Relaxed structures from a DFT study of Cr on Zn's site in ZnO (P63mc)

They can include metastable forms, forms that only their symmetry keeps from distorting, and reference structures, such as a clean host or a free molecule. Many lattices were held, and may come from another functional. Learned potentials proposed many of the starting structures, and made any amorphous part.

A supercell with the defect (1 Cr, 70 O and 69 Zn atoms, charge +2, net moment 2 μB), relaxed in HSE06:
140
Lattice="0 11.2078 -5.2115 8.0885 -8.4059 -5.2115 -8.0885 -8.4059 -5.2115" pbc="T T T"
O 0.008 -9.331 -13.673
O 0.005 -3.75 -13.672
Zn -0.05 -7.502 -13.018
Zn -1.626 -4.665 -13.018
Zn 1.618 -4.612 -13.013
Zn -3.219 -1.875 -13.044
Zn 0.004 -1.863 -13.024
Zn 3.232 -1.863 -13.024
O 0.019 -13.097 -11.065
O -1.603 -10.272 -11.053
O 1.618 -10.273 -11.058
O 0.018 -7.462 -11.08
O 3.218 -7.462 -11.079
O -1.61 -4.664 -11.052
O 1.618 -4.687 -11.076
O 0.004 -1.877 -11.051
O 3.232 -1.877 -11.051
O -3.24 -1.844 -11.059
O -1.639 0.923 -11.057
O 1.618 0.922 -11.051
O 4.875 0.924 -11.057
O -3.223 -7.47 -11.043
O -5.002 1.02 -10.998
Zn -0.06 -14.913 -10.412
Zn -1.608 -12.14 -10.436
Zn 1.618 -12.132 -10.421
Zn 0.008 -9.334 -10.42
Zn -1.607 -6.53 -10.423
Zn 1.618 -6.535 -10.395
Zn -3.228 -3.731 -10.43
Zn 0.005 -3.738 -10.41
Zn 3.23 -3.737 -10.41
Zn -4.854 -1.002 -10.414
Zn -1.603 -0.944 -10.414
Zn 1.618 -0.941 -10.408
Zn 4.839 -0.944 -10.414
Cr -6.47 1.867 -10.448
Zn -3.175 1.9 -10.41
Zn 0.005 1.855 -10.424
Zn 3.231 1.855 -10.424
Zn 6.41 1.901 -10.409
O -6.471 1.868 -8.656
O -1.608 -12.15 -8.457
O -6.471 -3.729 -8.463
O -3.236 -3.731 -8.452
O 6.471 -3.731 -8.452
O -4.862 -0.925 -8.462
O -3.246 1.87 -8.457
O 6.482 1.869 -8.457
O -4.859 4.657 -8.461
O -1.624 4.666 -8.452
O 4.86 4.666 -8.452
O 1.618 -12.149 -8.45
O -3.233 -9.345 -8.428
O 0.003 -9.338 -8.449
O 3.232 -9.338 -8.449
O -4.854 -6.541 -8.432
O -1.609 -6.536 -8.45
O 1.618 -6.535 -8.436
O 4.844 -6.536 -8.45
O 0.005 -3.735 -8.439
O 3.23 -3.735 -8.438
O -1.621 -0.933 -8.439
O 1.618 -0.935 -8.428
O 4.857 -0.933 -8.439
O -0.005 1.862 -8.445
O 3.241 1.862 -8.445
O 1.618 4.661 -8.445
Zn -4.844 -10.279 -7.91
Zn -1.6 -10.285 -7.83
Zn 1.618 -10.278 -7.818
Zn 4.836 -10.285 -7.83
Zn -3.218 -7.465 -7.838
Zn 0.003 -7.475 -7.811
Zn 3.232 -7.474 -7.811
Zn -4.853 -4.658 -7.838
Zn -1.615 -4.666 -7.822
Zn 1.618 -4.669 -7.8
Zn 4.851 -4.666 -7.822
Zn -6.471 -1.879 -7.812
Zn -3.23 -1.873 -7.816
Zn -0.001 -1.869 -7.808
Zn 3.236 -1.869 -7.808
Zn 6.465 -1.873 -7.816
Zn -4.802 0.904 -7.806
Zn -1.609 0.93 -7.81
Zn 1.618 0.937 -7.814
Zn 4.845 0.93 -7.81
Zn -3.228 3.741 -7.806
Zn -0.003 3.731 -7.826
Zn 3.238 3.731 -7.826
Zn -1.634 6.531 -7.832
Zn 1.618 6.519 -7.842
O -3.244 -7.48 -5.852
O 6.48 -7.48 -5.852
O -4.873 -4.691 -5.854
O 1.618 6.549 -5.854
O -6.47 -7.647 -5.789
O -0.005 -7.486 -5.836
O 3.24 -7.486 -5.836
O -1.629 -4.672 -5.84
O 1.618 -4.677 -5.82
O 4.864 -4.672 -5.84
O -3.25 -1.866 -5.841
O -0.008 -1.87 -5.818
O 3.243 -1.87 -5.818
O -1.631 0.935 -5.832
O 1.618 0.942 -5.822
O -3.243 3.742 -5.841
O -0.009 3.742 -5.843
O 3.244 3.742 -5.843
O -1.613 6.562 -5.847
O 0.151 9.427 -5.787
Zn 1.618 -6.554 -5.215
Zn -4.795 -6.508 -5.201
Zn -1.606 -6.535 -5.219
Zn 4.84 -6.535 -5.219
Zn -3.246 -3.735 -5.224
Zn -0.006 -3.748 -5.218
Zn 3.241 -3.748 -5.218
Zn -4.861 -0.929 -5.209
Zn -1.633 -0.934 -5.217
Zn 1.618 -0.933 -5.244
Zn 4.868 -0.934 -5.217
Zn -3.246 1.876 -5.211
Zn -0.012 1.875 -5.223
Zn 3.247 1.875 -5.222
Zn -1.626 4.675 -5.219
Zn 1.618 4.655 -5.231
Zn 0.002 7.405 -5.203
O -3.246 -3.744 -3.245
O -0.004 -3.735 -3.216
O 3.239 -3.735 -3.216
O -1.62 -0.939 -3.217
O 1.618 -0.935 -3.221
O 0.001 1.865 -3.221
Zn -0.01 -1.873 -2.698
Zn 1.617 0.943 -2.701
Zn -1.635 0.941 -2.626
Zn 0 3.748 -2.627
